Relaxed structures from a DFT study of an O vacancy holding one H in amorphous In-Zn oxide (In:Zn = 1:1)

They can include metastable forms and reference structures, such as a clean host or a free molecule. Learned potentials proposed many of the starting structures, and made any amorphous part.

A periodic cell (HIn36O89Zn36, charge +1), relaxed in r2SCAN:
162
Lattice="12.7836 0 0 0 12.7836 0 0 0 12.7836" pbc="T T T"
O 8.13 5.37 0.207
O 5.37 7.13 0.194
In 10.37 5.587 0.344
O 2.301 3.613 0.399
Zn 8.628 0.685 0.462
Zn 0.927 2.194 0.538
Zn 6.094 2.519 0.507
In 7.646 7.443 0.514
O 9.77 7.692 0.521
Zn 5.389 9.16 0.515
In 4.282 12.397 0.509
O 10.664 0.987 0.617
Zn 1.549 10.354 0.778
O 12.206 6.398 0.88
O 7.989 2.626 1.041
O 2.525 6.579 1.03
O 10.694 10.404 1.14
In 8.53 10.19 1.233
In 11.652 8.424 1.268
Zn 10.69 2.805 1.384
O 5.479 4.202 1.486
In 1.006 5.159 1.512
O 12.556 3.409 1.629
In 11.851 12.335 1.6
O 2.871 11.373 1.877
O 8.305 12.225 1.882
O 0.74 0.852 2.021
O 4.244 8.739 2
H 6.642 11.847 2.026
O 3.871 1.234 2.089
In 3.676 3.321 2.085
In 7.786 4.483 2.132
O 10.007 4.486 2.215
Zn 5.05 6.847 2.247
O 0.659 9.281 2.197
O 5.668 11.811 2.235
O 7.045 6.727 2.538
In 2.317 7.901 2.693
O 2.029 3.944 3.142
In 2.34 0.198 3.222
O 0.878 6.468 3.346
In 4.285 10.382 3.293
In 0.305 2.546 3.531
O 11.406 11.682 3.527
In 5.539 0.768 3.573
O 11.093 8.372 3.561
Zn 7.223 8.256 3.732
O 8.482 10.004 3.727
In 9.264 12.057 3.69
O 11.018 1.938 3.767
O 3.932 6.505 3.833
Zn 12.318 9.964 3.754
O 5.289 2.783 3.98
O 8.186 4.039 4.13
In 10.275 3.849 4.327
O 2.914 9.113 4.412
O 4.022 12.257 4.408
In 11.89 6.684 4.464
O 5.705 9.299 4.459
O 7.203 12.678 4.539
Zn 4.55 4.757 4.611
O 1.34 1.182 4.77
O 12.499 4.227 4.842
In 1.645 5.296 4.937
Zn 9.71 8.89 4.855
Zn 6.916 10.732 4.92
Zn 6.762 3.266 5.186
Zn 8.096 5.802 5.217
O 10.177 5.833 5.235
Zn 4.428 7.895 5.265
O 6.188 5.215 5.421
O 8.095 7.781 5.45
Zn 10.97 1.143 5.578
O 3.12 4.199 5.699
O 0.003 9.945 5.67
Zn 1.965 10.137 5.677
O 9.737 12.403 5.665
O 0.415 6.699 6.09
Zn 11.262 11.14 6.303
O 10.413 2.909 6.361
Zn 4.065 12.608 6.356
O 2.312 11.766 6.626
In 7.879 0.096 6.672
O 7.266 2.208 6.694
O 10.189 9.503 6.724
Zn 12.132 3.786 6.813
O 7.428 10.761 6.768
O 12.047 0.117 6.949
In 1.295 0.858 6.897
Zn 0.42 8.426 6.944
O 4.876 7.313 7.062
O 8.251 4.992 7.157
Zn 9.997 5.968 7.227
O 5.771 12.751 7.178
In 8.057 8.863 7.303
O 3.447 1.479 7.394
In 6.144 5.621 7.458
O 2.26 9.004 7.474
O 0.872 2.879 7.554
Zn 5.567 1.883 7.702
In 2.903 3.628 7.666
In 8.866 3.028 7.824
O 5.055 3.882 7.988
O 2.374 5.668 8.03
O 9.177 0.897 8.236
O 11.507 5.122 8.159
O 9.185 7.364 8.332
Zn 2.341 10.805 8.296
Zn 6.002 11.163 8.385
In 3.327 7.487 8.479
Zn 10.666 8.696 8.518
Zn 11.181 0.692 8.575
O 12.468 8.062 8.765
In 0.533 6.015 8.895
O 6.744 9.297 8.919
O 1.39 0.575 9.131
O 4.098 11.416 9.085
O 6.503 5.958 9.494
In 3.491 0.783 9.566
O 11.424 2.304 9.609
Zn 0.682 2.486 9.641
O 5.413 1.655 9.696
O 8.913 3.986 9.71
Zn 8.472 6.019 9.701
O 2.927 2.971 9.838
O 7.267 11.936 9.79
Zn 9.027 0.084 10.032
O 1.404 10.625 9.973
In 4.982 3.795 10.064
Zn 6.117 7.769 10.053
O 9.941 9.598 10.096
In 11.063 4.305 10.168
O 1.812 7.133 10.263
O 4.253 8.311 10.258
O 0.454 4.461 10.374
O 11.03 12.492 10.441
In 0.678 8.806 10.623
In 7.877 10.076 10.579
Zn 6.529 0.597 10.9
O 10.166 6.107 10.904
In 3.615 10.378 10.867
In 0.917 12.455 11.002
Zn 2.214 4.168 11.299
O 3.906 5.254 11.276
Zn 10.087 7.979 11.265
O 7.686 8.074 11.268
O 8.405 1.324 11.395
Zn 11.207 1.524 11.512
O 3.034 12.5 11.513
O 0.421 1.616 11.598
O 6.286 3.702 11.64
In 8.376 3.431 11.729
In 10.882 10.798 11.741
In 3.232 7.202 11.924
O 11.866 8.867 11.884
O 8.798 11.168 12.102
O 10.486 3.589 12.174
O 2.331 9.21 12.173
O 5.152 10.665 12.246
Zn 5.467 5.233 12.547
O 5.785 0.815 12.644
O 0.111 11.478 12.689

A periodic cell (HIn36O89Zn36, charge +1), relaxed in HSE06:
162
Lattice="12.7836 0 0 0 12.7836 0 0 0 12.7836" pbc="T T T"
O 8.127 5.376 0.215
O 5.366 7.137 0.196
In 10.369 5.582 0.336
O 2.288 3.62 0.405
Zn 8.64 0.709 0.481
Zn 0.924 2.19 0.546
Zn 6.102 2.533 0.497
In 7.663 7.449 0.52
O 9.782 7.671 0.502
Zn 5.399 9.165 0.525
In 4.272 12.398 0.514
O 10.672 0.99 0.622
Zn 1.552 10.346 0.778
O 12.194 6.388 0.889
O 7.988 2.644 1.038
O 2.501 6.591 1.017
O 10.692 10.387 1.119
In 11.652 8.417 1.25
In 8.527 10.203 1.197
Zn 10.71 2.817 1.38
O 5.455 4.19 1.48
In 1.004 5.163 1.514
O 12.571 3.413 1.643
In 11.846 12.329 1.587
O 2.865 11.387 1.882
O 8.31 12.215 1.88
O 0.728 0.843 2.03
O 4.23 8.751 2.002
H 6.626 11.845 2.034
O 3.856 1.241 2.096
In 3.663 3.317 2.067
In 7.811 4.489 2.126
O 10.012 4.49 2.21
Zn 5.065 6.867 2.248
O 0.657 9.261 2.183
O 5.659 11.825 2.243
O 7.055 6.742 2.533
In 2.322 7.893 2.692
O 2.04 3.936 3.144
In 2.338 0.211 3.216
O 0.886 6.457 3.337
In 4.272 10.385 3.291
In 0.307 2.544 3.535
O 11.385 11.671 3.494
In 5.524 0.762 3.584
O 11.095 8.364 3.558
Zn 7.236 8.284 3.724
Zn 12.312 9.958 3.738
In 9.251 12.033 3.687
O 11.027 1.969 3.774
O 3.945 6.51 3.823
O 8.483 10.008 3.755
O 5.299 2.763 3.986
O 8.196 4.06 4.12
In 10.281 3.862 4.325
In 11.901 6.691 4.446
O 2.904 9.123 4.401
O 5.696 9.313 4.45
O 4.01 12.259 4.403
O 7.192 12.681 4.537
Zn 4.548 4.768 4.626
O 1.34 1.179 4.766
O 12.511 4.216 4.845
In 1.631 5.28 4.923
Zn 9.715 8.886 4.859
Zn 6.913 10.732 4.936
Zn 6.776 3.262 5.171
Zn 8.095 5.805 5.237
O 10.2 5.835 5.222
Zn 4.425 7.902 5.259
O 6.191 5.194 5.449
O 8.094 7.786 5.453
Zn 10.955 1.158 5.576
O 9.729 12.42 5.644
O 3.113 4.243 5.725
O 0.005 9.943 5.657
Zn 1.961 10.139 5.683
O 0.423 6.704 6.05
Zn 11.27 11.153 6.292
O 10.409 2.924 6.364
Zn 4.058 12.616 6.357
O 2.307 11.771 6.637
In 7.875 0.101 6.659
O 7.26 2.209 6.7
O 10.199 9.517 6.725
Zn 12.139 3.786 6.82
O 7.449 10.77 6.774
O 12.045 0.131 6.946
In 1.292 0.856 6.896
Zn 0.433 8.409 6.939
O 4.847 7.286 7.058
O 8.26 4.995 7.172
Zn 10.021 5.959 7.215
O 5.772 12.747 7.174
In 8.084 8.873 7.297
O 3.442 1.486 7.399
In 6.126 5.611 7.467
O 2.263 8.999 7.478
O 0.882 2.866 7.553
Zn 5.562 1.878 7.713
In 2.895 3.635 7.674
In 8.86 3.026 7.812
O 5.038 3.887 8.026
O 2.355 5.665 8.073
O 9.165 0.898 8.229
O 11.527 5.122 8.172
O 9.214 7.371 8.306
Zn 2.348 10.798 8.303
Zn 6.018 11.169 8.393
In 3.318 7.479 8.476
Zn 10.685 8.697 8.513
Zn 11.167 0.688 8.578
O 12.488 8.053 8.767
In 0.529 6.013 8.944
O 6.78 9.299 8.906
O 1.395 0.561 9.137
O 4.098 11.408 9.098
O 6.531 5.992 9.463
In 3.481 0.771 9.558
O 11.433 2.298 9.619
Zn 0.685 2.474 9.646
Zn 8.489 5.996 9.644
O 5.388 1.638 9.705
O 8.924 3.961 9.7
O 2.912 2.962 9.844
O 7.261 11.925 9.815
Zn 9.008 0.094 10.038
Zn 6.123 7.785 10.043
O 1.402 10.623 9.98
In 4.95 3.757 10.087
O 9.953 9.579 10.101
In 11.059 4.289 10.169
O 4.242 8.305 10.242
O 1.803 7.131 10.294
O 0.439 4.456 10.393
O 11.006 12.481 10.437
In 0.693 8.809 10.626
In 7.902 10.07 10.568
Zn 6.514 0.589 10.919
O 10.164 6.09 10.89
In 3.621 10.375 10.872
In 0.941 12.447 11.013
Zn 2.209 4.173 11.304
O 3.908 5.25 11.278
Zn 10.104 7.962 11.262
O 7.649 8.116 11.299
O 8.384 1.331 11.406
Zn 11.22 1.495 11.507
O 3.037 12.496 11.512
O 0.427 1.592 11.607
O 6.296 3.714 11.621
In 8.377 3.432 11.721
In 10.887 10.789 11.731
In 3.237 7.203 11.925
O 11.882 8.869 11.875
O 8.817 11.164 12.083
O 10.472 3.598 12.174
O 2.342 9.212 12.165
O 5.12 10.672 12.268
Zn 5.47 5.237 12.548
O 5.743 0.834 12.647
O 0.106 11.479 12.684

A periodic cell (HIn36O89Zn36, charge +1), relaxed in r2SCAN:
162
Lattice="12.7836 0 0 0 12.7836 0 0 0 12.7836" pbc="T T T"
O 8.106 5.395 0.221
O 5.4 6.972 0.225
O 2.131 3.826 0.257
In 10.339 5.636 0.345
Zn 8.65 0.755 0.404
O 10.705 1.045 0.533
Zn 0.969 2.299 0.47
In 7.516 7.477 0.456
O 9.672 7.722 0.535
In 4.285 12.353 0.47
Zn 5.994 2.467 0.585
Zn 1.505 10.419 0.693
O 12.194 6.434 0.938
Zn 5.797 9.725 0.918
O 7.951 2.624 0.989
O 2.654 6.679 1.122
O 10.663 10.446 1.115
In 11.566 8.459 1.205
Zn 10.722 2.858 1.294
In 8.466 10.378 1.344
In 1.07 5.178 1.489
In 11.859 12.38 1.524
O 12.548 3.459 1.659
O 5.508 4.13 1.655
O 2.756 11.437 1.797
O 0.743 0.915 1.936
O 4.171 8.906 1.859
O 8.456 12.421 1.898
O 3.965 1.29 2.028
Zn 4.587 6.935 1.963
In 7.785 4.41 2.116
O 0.543 9.363 2.119
O 5.599 11.494 2.092
O 9.987 4.483 2.206
In 2.174 8.121 2.638
O 7.42 6.76 2.711
In 3.998 3.273 2.873
H 8.324 7.061 2.896
In 2.393 0.298 3.1
O 2.076 3.917 3.139
In 5.757 0.462 3.292
In 4.207 10.424 3.292
O 0.979 6.499 3.352
In 0.257 2.495 3.472
O 11.027 8.353 3.519
O 11.486 11.774 3.48
O 8.589 10.156 3.645
Zn 12.153 9.992 3.688
In 9.356 12.2 3.699
O 10.981 1.897 3.786
O 4.499 6.915 3.858
O 5.439 2.365 4.066
O 8.162 4.015 4.137
Zn 6.308 7.723 4.224
In 10.253 3.83 4.299
O 4.018 12.311 4.321
In 11.911 6.71 4.409
O 2.69 9.292 4.364
O 7.298 12.612 4.529
O 1.38 1.208 4.716
Zn 9.521 8.837 4.731
O 5.481 9.469 4.749
O 12.464 4.207 4.797
Zn 7.037 10.628 4.827
In 1.573 5.171 4.919
Zn 6.689 3.247 5.185
Zn 8.131 5.753 5.239
O 10.179 5.872 5.179
Zn 4.433 5.764 5.377
O 7.903 7.775 5.43
Zn 1.714 10.528 5.424
O 6.231 5.165 5.519
Zn 11.002 1.149 5.619
O 3.258 4.31 5.619
O 12.706 9.937 5.628
O 9.776 12.412 5.704
Zn 4.015 8.593 5.812
O 0.424 6.679 6.056
Zn 4.126 12.735 6.203
O 10.423 2.917 6.344
Zn 11.179 11.106 6.303
In 7.87 0.097 6.637
O 10.145 9.436 6.641
O 2.363 11.816 6.597
O 7.288 2.234 6.726
O 7.441 10.761 6.738
Zn 12.113 3.783 6.811
Zn 0.591 8.445 6.825
O 12.089 0.089 6.936
In 1.309 0.883 6.859
O 4.757 7.105 6.976
O 8.352 4.975 7.165
Zn 10.037 6.022 7.183
O 5.772 12.776 7.157
O 3.464 1.514 7.337
O 2.547 8.908 7.281
In 8.078 8.883 7.305
O 0.903 2.912 7.458
In 2.939 3.626 7.611
In 6.312 5.538 7.568
Zn 5.61 1.891 7.724
In 8.913 3.006 7.842
O 5.07 3.898 8.048
O 2.332 5.631 7.98
O 11.485 5.137 8.123
O 9.21 0.888 8.199
Zn 2.459 10.709 8.179
O 9.216 7.381 8.317
Zn 6.012 11.173 8.321
Zn 10.699 8.728 8.475
Zn 11.208 0.669 8.554
In 3.341 7.351 8.573
O 12.545 8.142 8.636
In 0.487 6.056 8.813
O 6.721 9.302 8.892
O 4.12 11.388 9.039
O 1.389 0.6 9.074
In 3.484 0.744 9.504
O 6.581 6.005 9.538
O 11.429 2.324 9.553
Zn 0.701 2.509 9.617
O 5.377 1.629 9.703
O 8.899 4.006 9.72
Zn 8.539 6.06 9.725
O 7.263 11.968 9.742
O 2.877 2.986 9.788
O 1.452 10.595 9.844
Zn 9.018 0.117 9.99
O 9.9 9.641 10.032
In 4.899 3.731 10.12
Zn 6.145 7.798 10.067
In 11.045 4.319 10.164
O 1.807 7.137 10.231
O 4.273 8.293 10.245
O 0.403 4.505 10.268
O 11.02 12.497 10.394
In 0.664 8.827 10.587
In 7.819 10.13 10.578
In 3.636 10.371 10.845
Zn 6.522 0.584 10.908
O 10.196 6.156 10.899
In 0.92 12.445 10.92
Zn 2.132 4.293 11.205
O 3.877 5.313 11.225
Zn 9.983 8.031 11.245
O 7.73 8.108 11.237
O 8.393 1.363 11.339
Zn 11.239 1.525 11.448
O 0.444 1.616 11.545
O 3.026 12.47 11.454
In 8.311 3.468 11.73
O 6.192 3.655 11.701
In 10.827 10.814 11.708
O 11.815 8.869 11.82
In 3.295 7.274 11.932
O 2.273 9.214 12.119
O 5.204 10.657 12.147
O 8.754 11.181 12.111
O 10.452 3.652 12.161
O 0.064 11.486 12.584
O 5.804 0.774 12.652
Zn 5.289 5.084 12.667

A periodic cell (HIn36O89Zn36, charge +1), relaxed in HSE06:
162
Lattice="12.7836 0 0 0 12.7836 0 0 0 12.7836" pbc="T T T"
O 8.099 5.405 0.226
O 5.412 6.996 0.226
O 2.123 3.831 0.27
In 10.335 5.636 0.336
Zn 8.669 0.777 0.423
In 7.532 7.492 0.45
O 10.718 1.054 0.535
Zn 0.971 2.296 0.484
O 9.688 7.706 0.52
In 4.264 12.361 0.49
Zn 6.019 2.488 0.554
Zn 1.502 10.416 0.693
O 12.191 6.423 0.923
Zn 5.778 9.742 0.934
O 7.962 2.642 0.978
O 2.654 6.69 1.115
O 10.677 10.421 1.103
In 11.576 8.444 1.187
Zn 10.743 2.875 1.289
In 8.491 10.363 1.319
In 1.069 5.182 1.484
In 11.844 12.379 1.521
O 5.51 4.134 1.627
O 12.563 3.465 1.677
O 2.736 11.445 1.812
O 4.149 8.912 1.881
O 8.505 12.388 1.879
O 0.722 0.908 1.952
O 3.92 1.277 2.043
Zn 4.582 6.945 1.96
In 7.803 4.418 2.105
O 0.544 9.343 2.107
O 5.568 11.515 2.119
O 9.991 4.493 2.2
In 2.168 8.118 2.635
O 7.429 6.772 2.705
In 3.998 3.264 2.803
H 8.329 7.074 2.885
In 2.367 0.296 3.11
O 2.1 3.914 3.141
In 5.706 0.456 3.33
O 0.976 6.49 3.329
In 4.187 10.427 3.3
In 0.258 2.497 3.478
O 11.031 8.339 3.516
O 11.46 11.761 3.458
O 8.581 10.146 3.649
Zn 12.15 9.985 3.675
In 9.335 12.166 3.698
O 10.989 1.931 3.788
O 4.519 6.907 3.862
O 5.436 2.381 4.017
O 8.167 4.03 4.121
Zn 6.316 7.738 4.214
In 10.256 3.842 4.294
O 3.984 12.306 4.338
In 11.917 6.71 4.396
O 2.683 9.285 4.361
O 7.28 12.615 4.519
O 1.361 1.2 4.72
Zn 9.524 8.832 4.726
O 5.471 9.476 4.743
O 12.477 4.2 4.798
Zn 7.03 10.629 4.831
In 1.569 5.166 4.891
Zn 6.691 3.241 5.157
O 10.196 5.866 5.17
Zn 8.131 5.751 5.253
Zn 4.446 5.753 5.376
O 7.905 7.775 5.435
Zn 1.721 10.515 5.444
O 6.235 5.147 5.545
Zn 10.985 1.165 5.611
O 12.708 9.939 5.618
O 3.223 4.351 5.663
O 9.762 12.431 5.684
Zn 4.017 8.573 5.802
O 0.437 6.685 6.01
Zn 4.104 12.729 6.229
O 10.419 2.934 6.347
Zn 11.183 11.124 6.289
In 7.859 0.101 6.621
O 10.149 9.454 6.638
O 2.341 11.819 6.619
O 7.272 2.233 6.719
O 7.456 10.769 6.736
Zn 12.122 3.788 6.813
Zn 0.595 8.426 6.819
O 12.077 0.108 6.935
In 1.297 0.884 6.868
O 4.743 7.095 6.987
O 8.351 4.978 7.178
Zn 10.055 6.005 7.177
O 5.77 12.77 7.155
O 2.545 8.908 7.285
In 8.098 8.891 7.292
O 3.455 1.52 7.351
O 0.905 2.9 7.47
In 2.923 3.635 7.628
In 6.298 5.519 7.577
Zn 5.598 1.885 7.735
In 8.899 3.006 7.822
O 2.319 5.632 8.035
O 5.053 3.899 8.08
O 11.508 5.14 8.135
O 9.188 0.896 8.191
Zn 2.459 10.704 8.196
O 9.239 7.388 8.287
Zn 6.026 11.181 8.336
Zn 10.72 8.723 8.457
Zn 11.189 0.673 8.559
In 3.333 7.353 8.573
O 12.566 8.127 8.641
In 0.488 6.053 8.867
O 6.76 9.308 8.88
O 1.392 0.587 9.085
O 4.118 11.38 9.056
In 3.474 0.732 9.502
O 6.609 6.038 9.508
O 11.44 2.318 9.571
Zn 0.704 2.501 9.63
O 5.352 1.612 9.712
O 8.915 3.983 9.706
Zn 8.558 6.048 9.682
O 2.865 2.982 9.799
O 7.26 11.954 9.77
O 1.446 10.595 9.859
Zn 8.999 0.133 9.994
O 9.934 9.626 10.027
In 4.87 3.699 10.137
Zn 6.157 7.817 10.055
In 11.044 4.306 10.164
O 4.271 8.292 10.235
O 0.39 4.506 10.297
O 1.811 7.143 10.258
O 10.992 12.489 10.392
In 7.876 10.118 10.548
In 0.68 8.829 10.593
Zn 6.504 0.571 10.93
O 10.195 6.142 10.884
In 3.638 10.374 10.857
In 0.943 12.442 10.935
Zn 2.136 4.298 11.219
O 3.89 5.31 11.231
Zn 10 8.017 11.242
O 7.729 8.13 11.244
O 8.37 1.363 11.352
Zn 11.259 1.493 11.445
O 3.025 12.47 11.457
O 0.456 1.598 11.557
In 8.323 3.465 11.716
O 6.216 3.671 11.665
In 10.842 10.805 11.701
O 11.835 8.871 11.814
In 3.304 7.275 11.928
O 2.286 9.216 12.115
O 8.782 11.149 12.095
O 10.441 3.668 12.162
O 5.154 10.678 12.187
Zn 5.343 5.113 12.64
O 0.057 11.495 12.583
O 5.753 0.796 12.656

A periodic cell (HIn36O89Zn36, charge +1), relaxed in r2SCAN:
162
Lattice="12.7836 0 0 0 12.7836 0 0 0 12.7836" pbc="T T T"
O 8.094 5.396 0.236
O 2.128 3.775 0.297
O 5.337 6.923 0.294
Zn 8.644 0.732 0.425
In 10.268 5.623 0.376
O 9.628 7.769 0.417
Zn 0.973 2.265 0.525
In 4.313 12.333 0.523
O 10.72 1.01 0.565
Zn 6.013 2.434 0.616
In 7.492 7.425 0.597
Zn 1.556 10.31 0.766
O 7.963 2.633 1.039
O 12.096 6.397 0.953
O 2.456 6.671 1.025
Zn 5.878 9.774 1.124
O 10.727 10.397 1.14
Zn 10.671 2.85 1.286
In 11.607 8.425 1.266
In 8.567 10.361 1.413
In 1.015 5.15 1.473
In 11.909 12.333 1.532
O 12.499 3.406 1.691
O 5.481 4.055 1.682
O 2.781 11.406 1.841
O 8.565 12.398 1.94
O 0.755 0.884 1.982
O 4.286 8.836 1.954
O 3.952 1.249 2.063
In 7.717 4.462 2.164
O 9.944 4.459 2.236
O 0.645 9.255 2.18
O 5.619 11.531 2.157
Zn 5.022 6.981 2.263
O 7.024 6.71 2.627
In 2.31 7.918 2.712
In 3.937 3.245 2.864
O 2.016 3.84 3.149
In 2.389 0.253 3.165
O 0.88 6.402 3.328
In 4.198 10.421 3.323
In 5.733 0.495 3.356
In 0.221 2.432 3.498
O 11.089 8.39 3.517
O 11.524 11.736 3.485
O 8.451 9.889 3.613
Zn 12.324 9.989 3.71
In 9.534 12.621 3.685
O 10.833 1.764 3.848
Zn 7.148 8.27 3.786
O 3.891 6.759 3.862
O 5.37 2.381 4.12
O 8.137 4.009 4.167
In 10.225 3.796 4.309
In 11.869 6.682 4.372
O 2.808 9.226 4.418
O 4.043 12.298 4.374
O 5.684 9.406 4.549
O 7.392 12.725 4.505
O 1.343 1.16 4.753
O 12.439 4.081 4.817
Zn 9.693 8.918 4.788
Zn 7.095 10.778 4.788
In 1.548 5.141 4.893
Zn 6.673 3.231 5.198
Zn 8.091 5.791 5.197
O 10.179 5.812 5.171
Zn 4.427 5.608 5.289
Zn 4.321 8.239 5.379
O 6.213 5.145 5.511
O 8.095 7.76 5.457
O 3.187 4.23 5.65
O 12.759 9.919 5.649
Zn 1.872 10.288 5.653
O 9.807 12.39 5.713
Zn 10.991 1.178 5.81
O 0.349 6.625 6.04
Zn 11.272 11.122 6.276
Zn 4.122 12.704 6.261
O 10.41 2.945 6.376
In 7.902 0.107 6.658
O 7.282 2.232 6.743
O 10.203 9.491 6.691
O 7.449 10.782 6.704
O 2.384 11.801 6.655
Zn 12.134 3.791 6.832
In 1.333 0.857 6.893
Zn 0.479 8.365 6.868
O 12.116 0.071 7.002
O 4.737 7.102 6.952
Zn 10.057 6.005 7.142
O 8.326 5.002 7.203
In 8.123 8.902 7.249
O 5.797 12.782 7.159
O 3.481 1.511 7.379
O 2.32 8.959 7.392
O 0.884 2.87 7.521
In 6.265 5.562 7.548
Zn 5.597 1.901 7.731
In 2.913 3.626 7.65
In 8.888 3.023 7.847
O 2.288 5.63 7.974
O 5.059 3.917 8.083
O 9.253 0.906 8.193
O 11.47 5.108 8.164
O 9.246 7.383 8.282
Zn 2.442 10.734 8.269
Zn 6.029 11.187 8.316
In 3.256 7.408 8.488
Zn 10.707 8.7 8.491
Zn 11.259 0.621 8.632
O 12.511 8.086 8.728
In 0.478 6.02 8.896
O 6.835 9.337 8.875
O 1.413 0.57 9.127
O 4.159 11.386 9.08
In 3.505 0.741 9.528
O 6.648 6.075 9.508
O 11.446 2.27 9.633
Zn 8.594 5.967 9.568
O 5.394 1.636 9.719
Zn 0.722 2.475 9.666
O 8.893 3.952 9.739
O 7.293 12.014 9.726
O 2.871 2.97 9.82
Zn 6.057 7.828 9.848
O 1.455 10.615 9.926
Zn 9.037 0.192 9.998
O 9.913 9.52 10.128
In 4.889 3.724 10.155
In 11.041 4.264 10.196
O 4.224 8.315 10.175
O 0.39 4.465 10.334
O 1.826 7.087 10.263
O 10.99 12.447 10.423
In 7.931 10.21 10.528
In 0.756 8.803 10.616
Zn 6.526 0.599 10.926
O 10.144 6.112 10.872
In 3.689 10.364 10.886
In 0.997 12.425 11.004
O 3.876 5.28 11.248
Zn 2.136 4.289 11.255
Zn 10.275 7.944 11.257
O 8.387 1.366 11.377
Zn 11.264 1.465 11.496
O 7.012 8.527 11.503
O 3.103 12.463 11.497
O 0.461 1.571 11.601
O 6.178 3.649 11.743
In 8.286 3.468 11.765
H 6.244 9.059 11.833
In 10.875 10.783 11.758
O 11.924 8.862 11.874
In 3.356 7.261 11.999
O 2.351 9.215 12.137
O 10.419 3.653 12.189
O 5.239 10.557 12.247
O 8.801 11.166 12.154
O 0.118 11.441 12.635
O 5.856 0.728 12.694
Zn 5.204 5.048 12.748

A periodic cell (HIn36O89Zn36, charge +1), relaxed in HSE06:
162
Lattice="12.7836 0 0 0 12.7836 0 0 0 12.7836" pbc="T T T"
O 8.094 5.392 0.24
O 2.153 3.779 0.306
O 5.35 6.951 0.285
In 10.274 5.617 0.364
O 9.623 7.748 0.395
Zn 8.674 0.788 0.495
Zn 0.985 2.268 0.53
In 4.273 12.345 0.533
O 10.724 1.034 0.57
Zn 6.026 2.46 0.579
In 7.498 7.41 0.576
Zn 1.515 10.326 0.761
O 12.092 6.41 0.93
O 7.956 2.644 1.029
O 2.466 6.687 1.008
Zn 5.828 9.797 1.133
O 10.69 10.367 1.128
Zn 10.729 2.867 1.317
In 11.591 8.421 1.268
In 8.524 10.322 1.251
In 1.031 5.173 1.444
In 11.848 12.372 1.586
O 12.55 3.452 1.674
O 5.492 4.077 1.658
O 2.744 11.417 1.853
O 8.564 12.317 1.898
O 0.724 0.891 2.002
O 4.265 8.839 1.971
O 3.908 1.24 2.08
In 7.748 4.452 2.148
O 9.955 4.481 2.223
O 0.636 9.24 2.171
O 5.556 11.547 2.164
Zn 5.026 6.996 2.265
O 7.029 6.781 2.606
In 2.305 7.92 2.697
In 3.954 3.237 2.802
In 2.355 0.262 3.17
O 2.068 3.861 3.155
O 0.899 6.401 3.293
In 4.149 10.431 3.316
In 5.68 0.477 3.381
In 0.276 2.51 3.503
O 11.102 8.343 3.535
O 11.457 11.671 3.493
Zn 12.335 9.947 3.72
O 8.507 10.005 3.749
In 9.33 12.053 3.731
O 11.004 1.918 3.788
Zn 7.171 8.316 3.786
O 3.882 6.75 3.87
O 5.403 2.393 4.055
O 8.153 4.039 4.146
In 10.243 3.814 4.302
In 11.903 6.634 4.367
O 2.784 9.231 4.41
O 4.002 12.288 4.388
O 5.644 9.381 4.529
O 7.294 12.634 4.533
O 1.356 1.187 4.757
O 12.489 4.179 4.829
Zn 9.726 8.863 4.821
In 1.6 5.184 4.872
Zn 6.944 10.737 4.929
Zn 6.693 3.229 5.169
Zn 8.102 5.793 5.218
O 10.193 5.817 5.168
Zn 4.452 5.605 5.303
Zn 4.279 8.22 5.369
O 6.232 5.137 5.537
O 8.097 7.777 5.454
Zn 10.989 1.153 5.604
O 3.186 4.264 5.69
O 12.766 9.934 5.658
Zn 1.877 10.295 5.673
O 9.775 12.406 5.693
O 0.408 6.67 5.992
Zn 11.284 11.15 6.297
Zn 4.095 12.715 6.28
O 10.42 2.919 6.353
In 7.893 0.121 6.656
O 7.274 2.233 6.734
O 10.216 9.51 6.706
O 2.361 11.814 6.68
Zn 12.144 3.776 6.813
O 7.468 10.788 6.78
In 1.312 0.867 6.893
Zn 0.5 8.369 6.873
O 12.086 0.12 6.953
O 4.725 7.089 6.953
Zn 10.087 5.978 7.142
O 8.335 4.998 7.216
O 5.79 12.774 7.156
In 8.155 8.897 7.26
O 3.476 1.52 7.394
O 2.338 8.97 7.407
O 0.894 2.864 7.532
In 6.261 5.542 7.565
Zn 5.592 1.892 7.746
In 2.907 3.631 7.663
In 8.902 3.014 7.815
O 2.291 5.631 8.023
O 5.056 3.916 8.112
O 9.211 0.906 8.21
O 11.504 5.099 8.164
O 9.28 7.379 8.254
Zn 2.427 10.746 8.293
Zn 6.034 11.201 8.351
In 3.256 7.408 8.487
Zn 10.74 8.691 8.479
Zn 11.212 0.658 8.583
O 12.539 8.064 8.733
In 0.488 6.01 8.931
O 6.863 9.307 8.872
O 1.414 0.556 9.133
O 4.149 11.38 9.104
In 3.488 0.735 9.532
Zn 8.615 5.95 9.534
O 6.676 6.107 9.485
O 11.45 2.27 9.636
O 5.371 1.613 9.73
Zn 0.718 2.466 9.667
O 8.914 3.928 9.719
O 2.868 2.965 9.827
O 7.287 11.99 9.756
Zn 6.057 7.836 9.877
O 1.421 10.617 9.941
Zn 9.029 0.187 10.028
O 9.955 9.498 10.113
In 4.873 3.691 10.168
In 11.047 4.253 10.195
O 4.215 8.313 10.172
O 1.829 7.091 10.287
O 0.386 4.466 10.354
O 10.992 12.445 10.407
In 7.986 10.178 10.469
In 0.766 8.799 10.623
O 10.157 6.1 10.855
In 3.679 10.367 10.901
Zn 6.516 0.578 10.95
In 0.987 12.425 11.015
O 3.893 5.28 11.243
Zn 2.147 4.283 11.262
Zn 10.313 7.929 11.257
O 8.368 1.354 11.409
Zn 11.28 1.44 11.49
O 7.011 8.574 11.52
O 3.077 12.453 11.504
O 0.471 1.567 11.605
In 8.305 3.453 11.745
O 6.208 3.67 11.707
H 6.262 9.131 11.839
In 10.906 10.788 11.751
O 11.943 8.876 11.878
In 3.355 7.262 11.986
O 2.35 9.225 12.138
O 8.841 11.148 12.073
O 10.413 3.662 12.189
O 5.204 10.574 12.262
O 5.774 0.76 12.685
Zn 5.243 5.075 12.719
O 0.076 11.484 12.665
